Relaxed surfaces of Ba2Ca2Zn (I4/mmm)

Miller indices refer to the conventional cell with roughly a = 4.2 Å, c = 25.0 Å. A slab's termination, or an adsorbate's site, needn't be the most stable one. Unless it was free, the lattice is the bulk crystal's, which may come from another functional.

A (104) slab (12 Ba, 12 Ca and 6 Zn atoms, net moment 2.3 μB), relaxed in r2SCAN+rVV10 with the first 14 atoms held:
30
Lattice="4.0723 0 0 0 30.5526 0 0 0 25.8297" pbc="T T F"
Ca 2.036 5.503 11.038
Ba 0 9.324 11.039
Ca 0 2.174 11.347
Ba 2.036 28.905 11.345
Zn 0 26.21 12.054
Ca 0 19.693 12.76
Ba 2.036 23.515 12.762
Ba 0 12.544 13.068
Ca 2.036 16.365 13.069
Zn 2.036 9.848 13.776
Ca 2.036 3.332 14.483
Ba 0 7.153 14.484
Ca 0 0.003 14.792
Ba 2.036 26.734 14.79
Ba 2.036 0.469 7.834
Ca 0 4.184 8.054
Zn 0 28.506 8.834
Ba 2.036 25.745 9.221
Ca 0 21.758 9.479
Ba 0 14.63 9.584
Ca 2.036 18.414 9.69
Zn 2.036 12.088 10.542
Zn 0 23.97 15.287
Ca 0 17.645 16.14
Ba 2.036 21.429 16.246
Ca 2.036 14.301 16.35
Ba 0 10.314 16.609
Zn 2.036 7.552 16.996
Ca 2.036 1.322 17.775
Ba 0 5.037 17.996

A (219) slab (14 Ba, 14 Ca and 7 Zn atoms, net moment 2.5 μB), relaxed in r2SCAN+rVV10:
35
Lattice="9.106 0 0 -2.7318 15.3034 0 0 0 25.6788" pbc="T T F"
Ba 4.831 4.007 7.867
Ca 6.383 11.14 8.188
Ba 8.528 0.178 8.26
Zn 2.154 2.133 8.724
Ca 3.751 8.246 8.772
Ba 0.774 4.991 9.345
Ca 2.784 11.953 9.474
Zn 7.262 2.841 9.952
Ba 4.659 0.681 10.101
Ca 0.016 9.253 10.158
Zn 3.588 3.794 11.008
Ca -0.882 12.992 10.997
Ba 6.327 5.973 11.145
Ba 0.903 1.808 11.733
Ca 5.467 10.187 11.674
Ca 4.579 13.907 12.449
Ba 2.765 6.921 12.5
Zn 0 4.876 12.839
Ba 6.341 2.832 13.179
Ca 1.796 11.15 13.23
Ba -0.903 7.945 13.945
Ca 0.907 14.869 14.005
Ba 2.779 3.78 14.534
Zn 5.518 5.959 14.671
Ca -1.85 12.065 14.682
Ca -0.016 0.5 15.521
Ba 4.447 9.072 15.578
Zn 1.844 6.912 15.727
Ca 3.59 13.104 16.205
Ba -0.774 4.762 16.334
Ca 5.355 1.507 16.907
Zn 6.952 7.62 16.955
Ba 0.578 9.575 17.419
Ca -0.009 13.917 17.491
Ba 4.275 5.746 17.811

A (2 1 13) slab (16 Ba, 16 Ca and 8 Zn atoms, net moment 0.3 μB), relaxed in r2SCAN+rVV10 with the first 15 atoms held:
40
Lattice="9.106 0 0 -0.9106 17.5261 0 0 0 25.9843" pbc="T T F"
Zn 7.285 15.991 11.369
Ca 6.374 5.943 11.929
Ba 4.553 13.973 11.983
Ba 7.285 1.713 12.099
Ca 5.464 9.743 12.153
Zn 3.642 17.221 12.712
Ca 2.732 7.173 13.272
Ba 0.911 15.203 13.326
Ba 3.642 2.943 13.442
Ca 1.821 10.973 13.496
Zn 0.911 0.925 14.055
Ca 8.195 8.404 14.615
Ba 6.374 16.433 14.669
Ba 0 4.174 14.785
Ca 7.285 12.203 14.839
Ba 6.653 10.346 7.998
Ba -0.743 15.362 8.061
Ca 8.287 2.363 8.203
Ca 7.355 6.176 8.338
Zn 5.682 13.436 8.954
Ba 2.672 11.687 9.059
Ca 4.567 3.538 9.295
Ba 4.507 16.666 9.262
Ca 3.704 7.434 9.448
Zn 1.775 14.77 10.195
Ca 0.97 4.786 10.692
Ba 1.829 0.505 10.782
Ca 0.069 8.59 10.834
Ba 8.216 12.706 10.934
Zn 6.497 2.196 15.346
Ca 4.535 9.565 15.942
Ba 3.726 0.258 16.144
Ca 3.663 13.44 16.131
Ba 5.455 5.311 16.25
Zn 2.454 3.505 16.623
Ca 0.914 10.833 17.122
Ca -0.029 14.605 17.283
Ba 8.991 1.337 17.454
Ba 1.693 6.759 17.508
Zn 8.357 4.558 17.762
